Relaxed structures: F-43m NbRuSb(110) on I-42d CuInS2(110)

3 cells of NbRuSb(110) on 2 of CuInS2(110), with [1-1-2] along [1-10]; the film is strained by +4.2% and +3.2% in the plane and −3.5% along its normal. The learned potential PET-MAD placed the film on the substrate, for up to three pairs of terminations. DFT then relaxed up to 6 Å on each side of the interface, with the rest of the substrate held and the rest of the film rigid, and the same atoms of each slab alone.

The interface (24 Cu, 24 In, 33 Nb, 33 Ru, 48 S and 33 Sb atoms), relaxed in r2SCAN+rVV10:
195
Lattice="4.4591 6.3681 0 -9.0945 6.3681 0 0 0 60.48" pbc="T T F"
S 1.046 3.769 7.903
S -1.272 10.137 7.903
S -1.075 0.843 8.027
S -3.393 7.211 8.027
In -5.427 5.997 8.635
In 1.35 5.997 8.635
Cu -0.854 2.984 8.703
Cu -3.172 9.352 8.703
Cu -4.719 3.312 9.885
Cu 2.058 3.312 9.885
S -2.435 3.916 9.972
S -4.753 10.284 9.972
In -9.027 6.399 10.052
In -2.251 6.399 10.052
S -6.765 7.344 10.192
S 0.012 7.344 10.192
S -5.639 4.064 11.878
S 1.138 4.064 11.878
In -1.183 3.179 11.987
Cu -5.688 6.367 11.987
Cu 1.089 6.367 11.987
In -3.501 9.547 11.987
S -3.504 7.072 12.112
S 3.273 7.072 12.112
S -6.908 7.072 13.824
S -0.131 7.072 13.824
Cu 0 0 13.937
In -4.547 3.184 13.937
In 2.229 3.184 13.937
Cu -2.318 6.368 13.937
S -2.231 4.072 14.049
S -4.549 10.441 14.049
S -1.072 0.888 15.767
S -3.39 7.256 15.767
Cu -1.159 3.184 15.88
In -5.706 6.368 15.88
In 1.071 6.368 15.88
Cu -3.477 9.552 15.88
S 1.028 3.888 15.993
S -1.29 10.256 15.993
S -2.36 3.888 17.711
S -4.678 10.256 17.711
In 0 0 17.824
Cu -4.547 3.184 17.824
Cu 2.23 3.184 17.824
In -2.318 6.368 17.824
S -6.778 7.256 17.936
S -0.001 7.257 17.936
S -5.619 4.072 19.654
S 1.157 4.073 19.654
In -1.159 3.184 19.767
Cu -5.706 6.368 19.767
Cu 1.071 6.368 19.767
In -3.477 9.552 19.767
S -3.519 7.072 19.88
S 3.257 7.072 19.88
S -6.908 7.072 21.598
S -0.131 7.072 21.598
Cu 0 0 21.711
In -4.547 3.184 21.711
In 2.23 3.184 21.711
Cu -2.318 6.368 21.711
S -2.231 4.072 21.823
S -4.549 10.441 21.823
S -1.072 0.888 23.541
S -3.39 7.256 23.541
Cu -1.159 3.184 23.654
In -5.706 6.368 23.654
In 1.071 6.368 23.654
Cu -3.477 9.552 23.654
S 1.028 3.888 23.767
S -1.29 10.256 23.767
Cu -4.433 3.159 25.499
S -4.6 10.215 25.463
S -2.248 3.818 25.628
In -2.317 6.319 25.599
Cu -6.785 9.653 25.564
In -4.655 12.65 25.575
S -0.02 7.258 25.729
S -6.864 7.355 25.656
S -5.738 4.186 27.095
S 1.343 4.197 27.421
In -0.788 3.023 27.543
Cu -5.935 6.489 27.569
S -3.645 7.038 27.595
Cu 0.889 6.463 27.68
S 3.182 6.966 27.677
In -3.529 9.664 27.794
In -6.004 9.725 29.078
In -4.47 4.451 29.168
S -7.181 7.184 29.435
Cu -2.56 6.868 29.538
S -0.303 7.075 29.534
Cu -4.723 12.561 29.464
S -1.28 3.761 29.904
S -2.5 10.041 30.42
Sb 3.234 5.071 31.478
Nb -7.255 5.905 31.532
Sb -4.264 7.033 31.507
Ru -6.621 8.697 31.494
Nb 0.378 3.967 31.627
Nb -1.327 8.087 31.557
Sb -2.88 2.733 31.748
Ru -4.992 4.365 31.688
Ru 0.936 6.515 31.683
Nb -5.095 9.186 33.545
Sb 0.998 1.707 33.605
Ru -4.291 11.821 33.625
Ru -1.166 3.346 33.657
Nb -3.48 4.958 33.68
Sb -0.577 5.991 33.71
Nb 2.517 7.018 33.668
Ru -2.764 7.576 33.658
Sb -2.114 10.202 33.753
Sb 3.242 4.894 35.746
Ru -6.539 8.64 35.723
Sb -2.773 2.789 35.755
Nb 0.303 3.863 35.754
Ru -4.964 4.408 35.785
Nb -7.269 6.008 35.751
Ru 1.044 6.513 35.775
Sb -4.34 7.056 35.751
Nb -1.254 8.114 35.775
Sb 0.998 1.73 37.848
Ru -1.196 3.339 37.848
Nb -3.487 4.931 37.848
Sb -0.547 5.976 37.848
Nb 2.517 7.053 37.848
Ru -2.741 7.585 37.848
Nb -5.033 9.176 37.848
Sb -2.093 10.221 37.848
Ru -4.286 11.83 37.848
Sb -2.777 2.792 39.946
Nb 0.287 3.869 39.947
Ru -4.97 4.401 39.947
Sb 3.227 4.915 39.946
Nb -7.262 5.992 39.947
Ru 1.034 6.523 39.947
Sb -4.322 7.037 39.946
Nb -1.258 8.115 39.947
Ru -6.515 8.646 39.947
Sb 0.998 1.73 42.045
Ru -1.196 3.339 42.045
Nb -3.487 4.931 42.045
Sb -0.547 5.976 42.045
Nb 2.517 7.053 42.045
Ru -2.741 7.585 42.045
Nb -5.033 9.176 42.045
Sb -2.093 10.221 42.045
Ru -4.286 11.83 42.045
Sb -2.777 2.792 44.143
Nb 0.287 3.869 44.143
Ru -4.97 4.401 44.144
Sb 3.227 4.915 44.143
Nb -7.262 5.992 44.143
Ru 1.034 6.523 44.144
Sb -4.322 7.037 44.143
Nb -1.258 8.115 44.143
Ru -6.515 8.646 44.144
Sb 0.998 1.73 46.242
Ru -1.196 3.339 46.242
Nb -3.487 4.931 46.242
Sb -0.547 5.976 46.242
Nb 2.517 7.053 46.242
Ru -2.741 7.585 46.242
Nb -5.033 9.176 46.242
Sb -2.093 10.221 46.242
Ru -4.286 11.83 46.242
Nb 0.299 3.875 48.309
Ru -4.969 4.401 48.31
Nb -7.25 5.997 48.309
Ru 1.036 6.524 48.31
Nb -1.246 8.12 48.309
Ru -6.514 8.646 48.31
Sb -2.774 2.793 48.355
Sb 3.23 4.916 48.355
Sb -4.319 7.039 48.355
Sb 0.945 1.711 50.348
Sb -0.6 5.956 50.348
Sb -2.146 10.202 50.348
Ru -1.155 3.354 50.437
Ru -2.7 7.6 50.437
Ru -4.245 11.845 50.437
Nb -3.533 4.92 50.499
Nb 2.471 7.042 50.499
Nb -5.078 9.165 50.499
Nb 0.388 3.9 52.335
Ru -5.051 4.378 52.312
Nb -7.162 6.023 52.335
Ru 0.953 6.501 52.312
Nb -1.157 8.146 52.335
Ru -6.597 8.624 52.312
Sb -2.788 2.796 52.594
Sb 3.217 4.919 52.594
Sb -4.333 7.042 52.594

The strained slab of F-43m NbRuSb(110) alone (33 Nb, 33 Ru and 33 Sb atoms), relaxed in r2SCAN+rVV10:
99
Lattice="4.4591 6.3681 0 -9.0945 6.3681 0 0 0 34.56" pbc="T T F"
Sb -2.619 2.831 6.632
Sb 3.385 4.953 6.632
Sb -4.165 7.076 6.632
Nb 0.358 3.889 6.945
Nb -7.191 6.012 6.945
Nb -1.187 8.134 6.945
Ru -4.99 4.381 6.978
Ru 1.014 6.504 6.978
Ru -6.535 8.627 6.978
Nb -3.501 4.903 8.814
Nb 2.503 7.025 8.814
Nb -5.046 9.148 8.814
Ru -1.122 3.346 8.861
Ru -2.667 7.592 8.861
Ru -4.212 11.837 8.861
Sb 0.99 1.711 8.959
Sb -0.556 5.957 8.959
Sb -2.101 10.202 8.959
Sb -2.74 2.784 10.964
Nb 0.339 3.873 11.016
Ru -4.948 4.389 11.014
Sb 3.265 4.907 10.964
Nb -7.21 5.995 11.016
Ru 1.056 6.512 11.014
Sb -4.285 7.03 10.964
Nb -1.206 8.118 11.016
Ru -6.493 8.634 11.014
Sb 1.024 1.721 13.083
Ru -1.17 3.33 13.083
Nb -3.462 4.921 13.083
Sb -0.522 5.966 13.083
Nb 2.543 7.044 13.083
Ru -2.715 7.575 13.083
Nb -5.007 9.167 13.083
Sb -2.067 10.212 13.083
Ru -4.26 11.821 13.083
Sb -2.751 2.782 15.182
Nb 0.313 3.86 15.182
Ru -4.944 4.391 15.182
Sb 3.253 4.905 15.182
Nb -7.236 5.982 15.182
Ru 1.06 6.514 15.182
Sb -4.296 7.028 15.182
Nb -1.232 8.105 15.182
Ru -6.49 8.637 15.182
Sb 1.024 1.721 17.28
Ru -1.17 3.33 17.28
Nb -3.462 4.921 17.28
Sb -0.522 5.966 17.28
Nb 2.543 7.044 17.28
Ru -2.715 7.575 17.28
Nb -5.007 9.167 17.28
Sb -2.067 10.212 17.28
Ru -4.26 11.821 17.28
Sb -2.751 2.782 19.378
Nb 0.313 3.86 19.379
Ru -4.944 4.391 19.379
Sb 3.253 4.905 19.378
Nb -7.236 5.982 19.379
Ru 1.06 6.514 19.379
Sb -4.296 7.028 19.378
Nb -1.232 8.105 19.379
Ru -6.49 8.637 19.379
Sb 1.024 1.721 21.477
Ru -1.17 3.33 21.477
Nb -3.462 4.921 21.477
Sb -0.522 5.966 21.477
Nb 2.543 7.044 21.477
Ru -2.715 7.575 21.477
Nb -5.007 9.167 21.477
Sb -2.067 10.212 21.477
Ru -4.26 11.821 21.477
Nb 0.325 3.865 23.545
Ru -4.943 4.391 23.545
Nb -7.224 5.988 23.545
Ru 1.062 6.514 23.545
Nb -1.22 8.111 23.545
Ru -6.488 8.637 23.545
Sb -2.748 2.784 23.59
Sb 3.256 4.906 23.59
Sb -4.293 7.029 23.59
Sb 0.971 1.701 25.583
Sb -0.574 5.947 25.583
Sb -2.12 10.192 25.583
Ru -1.129 3.345 25.672
Nb -3.507 4.91 25.734
Nb 2.497 7.033 25.734
Ru -2.674 7.59 25.672
Nb -5.053 9.155 25.734
Ru -4.219 11.836 25.672
Ru -5.026 4.369 27.547
Ru 0.979 6.492 27.547
Ru -6.571 8.614 27.547
Nb 0.414 3.891 27.57
Nb -7.136 6.013 27.57
Nb -1.132 8.136 27.57
Sb -2.762 2.787 27.829
Sb 3.243 4.909 27.829
Sb -4.307 7.032 27.829
